Relaxed structures from a DFT study of randomly placed Ti vacancies in TiN (Fm-3m); 5.8 per 100 lattice sites, or 12% of the Ti sites

They can include metastable forms, forms that only their symmetry keeps from distorting, and reference structures, such as a clean host or a free molecule. Many lattices were held, and may come from another functional. Learned potentials proposed many of the starting structures, and made any amorphous part.

A periodic cell (104 N and 92 Ti atoms), relaxed in PBEsol with the lattice free:
196
Lattice="6.2812 -8.3586 6.2967 -10.4683 -6.2673 0.0019 4.186 -6.2616 -10.483" pbc="T T T"
Ti -2.076 -10.362 -8.459
Ti -0.015 -8.29 -8.451
N -4.189 -14.559 -8.391
Ti -0.031 -12.557 -8.381
N -6.208 -12.528 -8.386
Ti -4.126 -12.48 -8.425
N -2.083 -12.528 -8.413
Ti 2.043 -10.455 -8.379
N -4.189 -10.425 -8.397
N -0.012 -10.438 -8.392
N 2.092 -8.416 -8.397
N -2.096 -8.334 -8.372
Ti 4.188 -8.334 -8.392
Ti -4.197 -14.636 -6.353
Ti 6.315 -12.639 -6.374
Ti 4.253 -10.431 -6.35
N -4.2 -8.342 -6.397
N 0.009 -8.344 -6.367
Ti -2.179 -16.687 -6.342
N -0.013 -16.731 -6.281
N -2.106 -14.612 -6.272
Ti -0.012 -14.643 -6.257
N 2.084 -14.621 -6.269
N -4.186 -12.513 -6.292
Ti -2.094 -12.534 -6.316
N -0.014 -12.519 -6.273
Ti 2.064 -12.532 -6.253
N 4.195 -12.531 -6.285
N -6.268 -10.443 -6.279
N -2.104 -10.42 -6.308
Ti -0.024 -10.356 -6.282
N 2.086 -10.439 -6.294
N 4.184 -8.351 -6.302
Ti 2.066 -8.313 -6.303
Ti 0.031 -6.321 -6.272
Ti 4.164 -6.269 -6.327
Ti 2.108 -4.226 -6.286
N 6.274 -10.455 -6.226
Ti -4.184 -10.376 -6.242
Ti -2.103 -8.331 -6.226
N 2.09 -6.269 -6.235
N -2.102 -12.514 -4.264
N -6.378 -8.36 -4.306
N -2.08 -8.329 -4.343
N -0.009 -18.811 -4.195
Ti 2.169 -18.771 -4.212
N -2.113 -16.731 -4.196
Ti -0.085 -16.713 -4.183
N 2.02 -16.716 -4.194
N 6.341 -16.698 -4.207
Ti 2.104 -14.656 -4.191
Ti 6.344 -14.664 -4.171
N -4.17 -14.618 -4.188
Ti -2.107 -14.583 -4.152
N -0.012 -14.623 -4.17
N 8.376 -14.631 -4.18
Ti 10.383 -14.628 -4.189
N 4.163 -14.547 -4.17
Ti 8.352 -12.663 -4.206
N 2.079 -12.517 -4.187
Ti 4.209 -12.5 -4.201
N 6.276 -12.544 -4.185
N -4.173 -10.471 -4.18
N -0.023 -10.481 -4.177
Ti 2.008 -10.387 -4.209
N 4.181 -10.433 -4.196
Ti -2.095 -10.27 -4.155
N 2.152 -8.352 -4.208
Ti 4.242 -8.363 -4.199
N -4.184 -6.342 -4.183
Ti 2.056 -6.318 -4.156
N 0.002 -6.213 -4.178
N 4.198 -6.248 -4.189
Ti 0.005 -4.151 -4.179
N 2.115 -4.179 -4.198
Ti -4.121 -12.541 -4.119
Ti -0.083 -12.534 -4.131
Ti 6.311 -10.437 -4.142
Ti -6.23 -10.331 -4.123
Ti -2.136 -6.446 -4.147
Ti 2.142 -16.716 -2.184
Ti 4.135 -14.665 -2.155
N -2.099 -10.361 -2.24
Ti 2.036 -8.4 -2.153
Ti -4.191 -6.507 -2.174
Ti -2.204 -4.173 -2.18
Ti -0.057 -18.851 -2.107
Ti -2.12 -16.734 -2.086
N -0.011 -16.717 -2.103
N -2.084 -14.666 -2.075
Ti -4.119 -14.566 -2.07
Ti -0.027 -14.572 -2.082
N 2.073 -14.605 -2.085
N 6.208 -14.625 -2.078
Ti 6.31 -12.63 -2.058
N -4.228 -12.512 -2.094
N 0.039 -12.506 -2.082
Ti 2.11 -12.494 -2.125
N 4.197 -12.538 -2.081
N 8.372 -12.508 -2.087
N -6.291 -10.506 -2.084
N 6.286 -10.457 -2.069
Ti -0.24 -10.39 -2.053
N 2.087 -10.44 -2.098
Ti 4.215 -10.43 -2.078
Ti -4.052 -10.326 -2.098
N -8.443 -8.356 -2.09
N 4.201 -8.355 -2.104
Ti -0.042 -6.411 -2.133
N 2.062 -6.277 -2.079
Ti 4.16 -6.281 -2.086
N -6.232 -6.225 -2.11
N -2.095 -6.226 -2.098
N -0.014 -4.176 -2.099
Ti 2.12 -4.12 -2.142
Ti -0.098 -2.022 -2.102
N 0.082 -8.352 -1.971
N -4.159 -8.389 -1.941
Ti -4.05 -12.477 -0.052
N 2.093 -12.526 -0.061
N 2.104 -8.359 -0.07
Ti -6.236 -6.38 -0.054
Ti -2.105 -6.32 -0.057
N 2.076 -4.191 -0.059
N -2.098 -16.723 0.003
Ti 0.046 -16.711 0.006
N -4.161 -14.602 0.001
Ti -2.055 -14.606 -0.012
N 0.014 -14.604 0.025
N 4.178 -14.619 0.034
Ti -0.021 -12.482 0.012
N 6.269 -12.544 0.026
N -4.222 -10.451 -0.009
Ti -6.359 -10.423 -0.005
N 0.036 -10.439 0.003
N 4.185 -10.444 0.031
Ti 6.276 -10.433 0
Ti -8.362 -8.396 -0.001
Ti -4.132 -8.44 -0.045
Ti 4.121 -8.34 0.022
N -8.352 -6.271 -0.01
N -4.172 -6.298 -0.014
N -0.013 -6.276 0.006
N 4.194 -6.265 0
N -6.259 -4.247 -0.027
N -2.106 -4.177 -0.002
Ti 0.034 -4.171 0.033
Ti -4.217 -4.081 0.005
N 0.005 -2.092 -0.006
Ti -2.066 -1.994 0.006
Ti 2.084 -14.63 0.144
N -2.087 -12.62 0.121
Ti 4.119 -12.543 0.098
Ti 2.118 -10.426 0.111
N -6.28 -8.391 0.074
Ti -0.027 -8.4 0.058
Ti 2.08 -6.279 0.086
N -2.082 -8.251 0.156
N 4.309 -8.338 1.986
Ti 0.1 -14.661 2.138
Ti -4.205 -14.61 2.142
N -2.062 -14.628 2.117
N -4.184 -12.531 2.094
Ti -2.074 -12.481 2.116
N -0.05 -12.527 2.11
N 4.248 -12.525 2.115
N -6.219 -10.468 2.103
Ti -4.133 -10.459 2.066
Ti 0.076 -10.437 2.054
N 2.086 -10.393 2.1
N 6.271 -10.422 2.11
Ti 4.083 -10.346 2.132
Ti -6.324 -8.43 2.123
N -4.202 -8.373 2.12
Ti -2.118 -8.407 2.102
N -0.078 -8.362 2.128
N -2.098 -6.271 2.112
Ti 0.107 -6.295 2.112
N 2.095 -6.309 2.102
Ti 4.1 -6.308 2.113
N -0.067 -4.191 2.09
Ti -2.055 -16.701 2.166
N -2.089 -10.456 2.197
N 0.026 -10.436 4.149
Ti 2.099 -10.348 4.139
Ti -1.98 -14.675 4.208
N -4.101 -14.615 4.199
Ti -4.254 -12.581 4.204
N -2.071 -12.546 4.203
Ti 0.103 -12.458 4.177
N 4.163 -10.482 4.192
Ti 0.012 -8.406 4.2
N 4.177 -6.235 4.183
N 2.103 -12.514 4.262
Ti -2.026 -10.454 4.28
N 1.989 -8.351 4.313

A periodic cell (104 N and 92 Ti atoms), relaxed in PBEsol with the lattice free:
196
Lattice="-10.4917 -0.0086 -6.2845 -4.1864 8.3875 8.3736 4.203 8.4008 -8.3784" pbc="T T T"
Ti -4.175 8.379 -12.623
N -6.273 8.384 -12.541
Ti -8.355 6.282 -10.486
N -6.249 6.297 -10.464
N -8.366 8.383 -10.453
N -4.165 8.388 -10.524
N 0.009 8.399 -10.474
Ti -8.344 10.469 -10.455
Ti -4.197 10.456 -10.459
Ti -4.156 6.315 -10.405
Ti -6.201 8.378 -10.413
Ti -2.127 8.429 -10.449
N -6.268 10.48 -10.444
N -4.187 10.613 -8.465
Ti -8.398 4.189 -8.42
N -6.279 4.182 -8.395
N -4.168 6.181 -8.37
N -8.387 6.289 -8.39
Ti -6.199 6.316 -8.356
Ti -2.096 6.331 -8.38
Ti -8.395 8.38 -8.364
N -6.317 8.388 -8.363
N -2.038 8.423 -8.384
N 2.112 8.39 -8.361
Ti 4.19 8.396 -8.354
Ti 0.029 8.458 -8.351
N -8.359 10.488 -8.375
N -6.265 12.598 -8.432
Ti -6.179 10.479 -8.265
Ti -2.206 10.469 -8.346
Ti -8.301 12.596 -8.345
N -2.092 6.416 -6.358
Ti -8.424 2.117 -6.285
N -6.319 2.109 -6.304
N -4.237 4.14 -6.285
N -8.414 4.207 -6.311
Ti -6.328 4.156 -6.284
Ti -8.422 6.317 -6.3
N -6.263 6.285 -6.291
Ti -0.147 6.294 -6.286
N 2.116 6.301 -6.271
N -4.149 8.194 -6.256
N -8.399 8.384 -6.312
Ti -6.003 8.369 -6.302
Ti -2.281 8.443 -6.252
N 0.001 8.39 -6.278
Ti 2.128 8.392 -6.262
N -6.33 10.356 -6.311
Ti -8.363 10.49 -6.297
N -2.056 10.482 -6.293
Ti 0.053 10.486 -6.264
Ti -2.099 12.522 -6.313
N -8.393 12.585 -6.3
N -4.1 12.737 -6.319
Ti -8.311 14.641 -6.31
N -10.469 14.679 -6.291
N -6.266 14.786 -6.307
Ti -4.047 6.243 -6.24
N 2.13 10.485 -6.245
Ti -6.172 10.477 -4.351
Ti -4.244 12.601 -4.356
Ti -0.236 4.11 -4.256
N -10.39 8.399 -4.295
Ti -2.242 10.511 -4.253
Ti -8.283 12.577 -4.263
Ti -6.259 14.669 -4.258
Ti -10.484 2.075 -4.19
N -8.405 2.103 -4.193
Ti -6.322 2.097 -4.206
N -4.242 2.085 -4.207
Ti -3.991 4.126 -4.245
N -10.497 4.214 -4.191
Ti -8.416 4.217 -4.213
N -6.308 4.181 -4.203
N -4.281 6.123 -4.188
N -8.402 6.306 -4.196
Ti -6.25 6.327 -4.238
N 0.07 6.294 -4.198
Ti -10.527 6.432 -4.155
Ti -8.382 8.4 -4.186
N -6.313 8.383 -4.243
Ti -0.05 8.369 -4.208
N -1.996 8.534 -4.207
Ti -10.455 10.394 -4.167
N -8.334 10.486 -4.206
N 0.021 10.5 -4.186
N -10.44 12.584 -4.193
N -6.256 12.583 -4.173
N -2.094 12.595 -4.199
Ti 0.025 12.578 -4.189
Ti -10.427 14.678 -4.204
N -8.348 14.672 -4.195
N -4.172 14.71 -4.211
N -2.098 4.165 -4.056
N -4.18 10.611 -4.137
Ti -4.147 6.328 -2.248
Ti -0.084 6.308 -2.164
Ti -2.187 8.383 -2.231
N -6.25 10.478 -2.203
N -4.184 12.606 -2.163
N -6.292 2.1 -2.092
Ti -4.139 2.094 -2.128
Ti -0.052 2.095 -2.123
N -12.575 4.2 -2.076
Ti -10.473 4.175 -2.126
N -8.395 4.215 -2.109
Ti -6.299 4.183 -2.12
N -4.186 4.201 -2.115
Ti -2.112 4.211 -2.115
N -0.018 4.207 -2.133
N -10.496 6.262 -2.102
N -6.276 6.29 -2.135
Ti -8.42 6.382 -2.11
N -8.291 8.4 -2.112
Ti -6.167 8.427 -2.136
N -0.023 8.394 -2.124
Ti -8.327 10.434 -2.101
N -10.461 10.527 -2.112
Ti -4.218 10.494 -2.093
N -2.106 10.492 -2.114
Ti -0.009 10.502 -2.109
N -12.559 12.569 -2.115
Ti -10.423 12.604 -2.115
N -8.338 12.569 -2.105
Ti -2.161 12.58 -2.055
N 0.009 12.599 -2.097
N -6.263 14.687 -2.114
N -2.09 14.68 -2.083
Ti -0.005 14.705 -2.106
N -2.1 2.093 -1.995
N -2.117 6.318 -2.031
N -4.176 8.385 -2.049
Ti -6.213 12.515 -2.048
Ti -4.182 14.656 -2.046
N -6.288 8.283 -0.147
N -2.13 8.415 -0.079
Ti -10.5 10.422 -0.073
N -4.095 10.416 -0.077
N -6.351 12.68 -0.098
N -4.211 2.113 -0.001
N -0.012 2.107 -0.001
N -6.304 4.19 -0.015
Ti -4.181 4.17 0.021
N -2.1 4.221 0.019
Ti -0.01 4.227 0.017
N -12.579 6.302 -0.027
N -8.374 6.322 -0.022
Ti -6.264 6.322 0.043
N -4.197 6.315 0.005
N -0.026 6.323 -0.004
Ti -10.478 6.351 -0.007
Ti -12.566 8.405 -0.018
N -10.475 8.406 0.041
Ti -8.313 8.432 -0.02
Ti -0.08 8.405 -0.009
N -12.591 10.485 -0.026
N -8.425 10.464 -0.014
N 0 10.491 -0.003
N -2.058 12.585 0.006
Ti 0.012 12.586 -0.003
Ti -2.139 14.644 0.03
N -4.203 14.761 0.005
Ti -2.096 2.102 0.066
Ti -8.443 4.21 0.104
Ti -2.124 6.392 0.083
Ti -2.112 10.478 0.112
Ti -8.316 12.476 0.059
Ti -4.28 8.484 0.203
Ti -5.194 11.576 1.013
N -6.225 10.518 2.022
N -4.187 4.195 2.104
Ti -2.089 4.165 2.12
N -6.275 6.22 2.081
N -2.095 6.252 2.118
Ti -8.37 6.376 2.062
Ti -4.195 6.351 2.115
N -4.248 8.266 2.089
N -12.593 8.382 2.067
N -8.414 8.424 2.08
Ti -10.502 8.467 2.116
Ti -8.001 10.447 2.073
N -1.967 10.581 2.092
Ti -2.134 12.581 2.082
N -4.115 12.704 2.176
Ti -4.326 8.566 3.947
Ti -6.303 6.299 4.111
Ti -2.071 6.477 4.139
Ti -8.301 8.436 4.137
Ti -2.065 10.4 4.07
N -4.198 6.329 4.182
N -10.458 8.39 4.193
N -6.316 8.285 4.302
N -2.265 8.413 4.259
N -4.081 10.504 4.271
Ti -6.289 8.426 6.26
N -4.212 8.402 6.281

A periodic cell (104 N and 92 Ti atoms), relaxed in PBEsol with the lattice free:
196
Lattice="0.0016 -8.3671 8.3831 -4.1896 8.353 8.3683 -12.5831 -2.0906 -2.0969" pbc="T T T"
Ti -10.487 -2.005 -0.104
N -12.575 -2.153 0.003
N -6.301 -0.022 -0.018
N -8.41 -2.082 0.056
N -10.402 -0.019 0.071
N -2.129 -0.012 0.058
N -8.399 -4.186 2.036
N -8.393 -0.005 2.021
N -12.561 -4.184 2.099
N -10.483 -2.096 2.09
N -6.302 -2.095 2.105
Ti -4.182 -2.092 2.111
N -2.091 -2.1 2.077
Ti -12.576 -2.047 2.074
Ti -10.484 -0.014 2.132
N -4.203 -0.005 2.093
Ti -2.046 0.045 2.118
Ti -12.578 2.027 2.054
Ti -8.423 2.016 2.144
Ti -10.436 -4.183 2.162
Ti -6.373 -4.182 2.152
Ti -8.401 -2.081 2.211
N -12.574 -0.004 2.18
Ti -6.372 -0.015 2.151
Ti -6.347 2.038 4.141
N -12.587 2.089 4.141
Ti -2.036 2.099 4.116
N -12.577 -6.267 4.15
N -8.395 -6.343 4.205
Ti -6.332 -6.203 4.212
N -10.545 -4.19 4.184
N -6.219 -4.168 4.195
Ti -4.113 -4.175 4.193
N -2.066 -4.185 4.198
N -12.583 -2.081 4.196
Ti -10.397 -2.069 4.215
N -8.387 -2.076 4.199
Ti -6.376 -2.087 4.198
N -4.182 -2.087 4.205
Ti -2.064 -2.077 4.161
N -10.555 -0.003 4.194
N -6.214 -0.002 4.19
Ti -4.14 0.004 4.19
N -2.065 0.007 4.206
Ti -10.493 2.019 4.246
N -8.397 2.145 4.191
N -4.185 2.089 4.185
N -10.493 4.134 4.183
N -14.653 4.182 4.209
N -6.287 4.175 4.193
Ti -12.571 -8.338 4.302
Ti -10.49 -6.289 4.282
Ti -12.632 -4.214 4.303
Ti -12.66 0.05 4.34
Ti -14.643 2.05 4.315
Ti -12.538 4.222 4.269
N -12.742 -8.506 6.163
Ti -8.381 -6.266 6.213
Ti -10.436 -4.177 6.211
Ti -6.337 -4.16 6.239
Ti -8.357 -2.066 6.171
N -2.093 -2.086 6.234
Ti -10.418 0.032 6.23
N -6.274 2.067 6.213
N -2.099 2.102 6.226
Ti -10.556 4.227 6.233
N -8.27 -8.278 6.26
N -6.27 -6.268 6.283
Ti -4.16 -6.312 6.295
N -10.396 -6.188 6.268
N -2.095 -6.193 6.292
N -4.178 -4.184 6.291
N -12.462 -4.082 6.266
Ti -12.714 -2.083 6.257
N -10.447 -2.078 6.263
N -6.281 -2.087 6.291
Ti -4.136 -2.09 6.335
N -12.457 -0.078 6.295
N -8.362 0.006 6.348
Ti -6.316 0.033 6.295
N -4.186 -0.004 6.28
N -10.407 2.101 6.274
Ti -8.321 2.057 6.26
N -14.778 2.168 6.271
Ti -6.274 4.083 6.321
Ti -14.553 4.181 6.261
N -12.558 4.21 6.261
N -8.381 4.174 6.279
N -4.177 4.168 6.278
N -14.805 6.187 6.297
N -6.261 6.204 6.274
Ti -4.221 6.296 6.318
N -8.364 -4.165 6.351
Ti -2.044 -4.125 6.448
Ti -2.095 0.021 6.384
Ti -4.177 2.078 6.383
N -10.349 6.253 6.376
Ti -8.415 -8.428 8.222
Ti -10.603 -6.43 8.192
Ti -12.607 -4.196 8.219
Ti -14.683 -2.09 8.242
Ti -12.615 0.027 8.231
Ti -14.627 2.04 8.225
Ti -12.59 4.192 8.247
Ti -4.187 -8.383 8.345
N -12.587 -2.084 8.343
Ti -10.471 -2.077 8.294
Ti -10.574 2.092 8.292
Ti -6.293 6.337 8.334
Ti -0.026 -8.298 8.405
N -8.442 -6.299 8.361
Ti -6.326 -6.295 8.357
N -4.213 -6.294 8.371
Ti -2.052 -6.314 8.389
N -12.593 -6.181 8.432
N -2.196 -4.28 8.386
N -14.661 -4.199 8.425
N -10.503 -4.205 8.357
Ti -8.423 -4.208 8.406
N -6.314 -4.209 8.372
Ti -4.201 -4.159 8.389
N -8.412 -2.089 8.382
Ti -6.356 -2.139 8.375
N -4.272 -2.098 8.376
N -6.301 -0.074 8.362
N -14.669 -0.004 8.415
N -10.494 0.009 8.37
Ti -4.147 0.031 8.367
N -2.109 -0.005 8.367
Ti -8.359 0.06 8.413
N -12.602 2.079 8.42
N -8.459 2.084 8.376
N -4.212 2.064 8.362
Ti -8.354 4.126 8.37
Ti -4.236 4.06 8.371
N -14.674 4.167 8.361
N -10.496 4.171 8.363
N -6.308 4.223 8.359
Ti -10.543 6.25 8.352
N -8.375 6.257 8.377
N -4.215 6.255 8.367
Ti -4.186 2.073 10.341
Ti -1.994 -4.196 10.355
N -10.492 -2.099 10.392
Ti -4.126 -2.1 10.404
Ti -6.271 0.04 10.382
Ti -8.356 2.089 10.444
Ti -6.283 4.1 10.394
N -4.176 4.141 10.44
Ti -4.178 6.219 10.416
N -14.661 -6.279 10.46
N -10.503 -6.29 10.457
N -6.332 -6.295 10.452
Ti -4.246 -6.288 10.457
N -2.156 -6.272 10.456
Ti -14.653 -4.176 10.513
N -12.579 -4.182 10.47
Ti -10.514 -4.17 10.521
N -8.413 -4.196 10.488
Ti -6.311 -4.191 10.482
N -4.181 -4.189 10.471
N -14.674 -2.098 10.46
Ti -12.544 -2.097 10.493
Ti -8.444 -2.085 10.538
N -6.29 -2.092 10.472
Ti -14.661 -0.029 10.473
N -12.583 -0.008 10.476
Ti -10.503 -0.032 10.538
N -8.384 -0.002 10.486
N -4.182 -0.012 10.459
N -14.676 2.076 10.471
N -10.495 2.081 10.465
N -6.283 2.075 10.543
N -8.392 4.169 10.467
Ti -12.594 2.107 10.56
N -12.673 -2.1 12.452
N -14.666 -0.014 12.538
N -6.269 -0.011 12.506
Ti -4.192 4.157 12.526
Ti -4.165 -4.201 12.554
Ti -8.439 -4.118 12.574
N -8.313 -2.086 12.575
N -4.154 -2.097 12.569
Ti -6.224 -2.049 12.607
N -10.481 0.026 12.569
Ti -8.362 -0.042 12.585
Ti -4.209 0 12.621
N -8.371 2.081 12.573
N -4.177 2.072 12.571
Ti -14.643 -2.053 12.72
Ti -12.567 -0.121 12.651
Ti -6.263 2.021 12.655
Ti -8.319 -2.084 14.623
Ti -10.494 -0.179 14.572
N -4.109 -0.014 14.648
N -8.434 -0.009 14.662
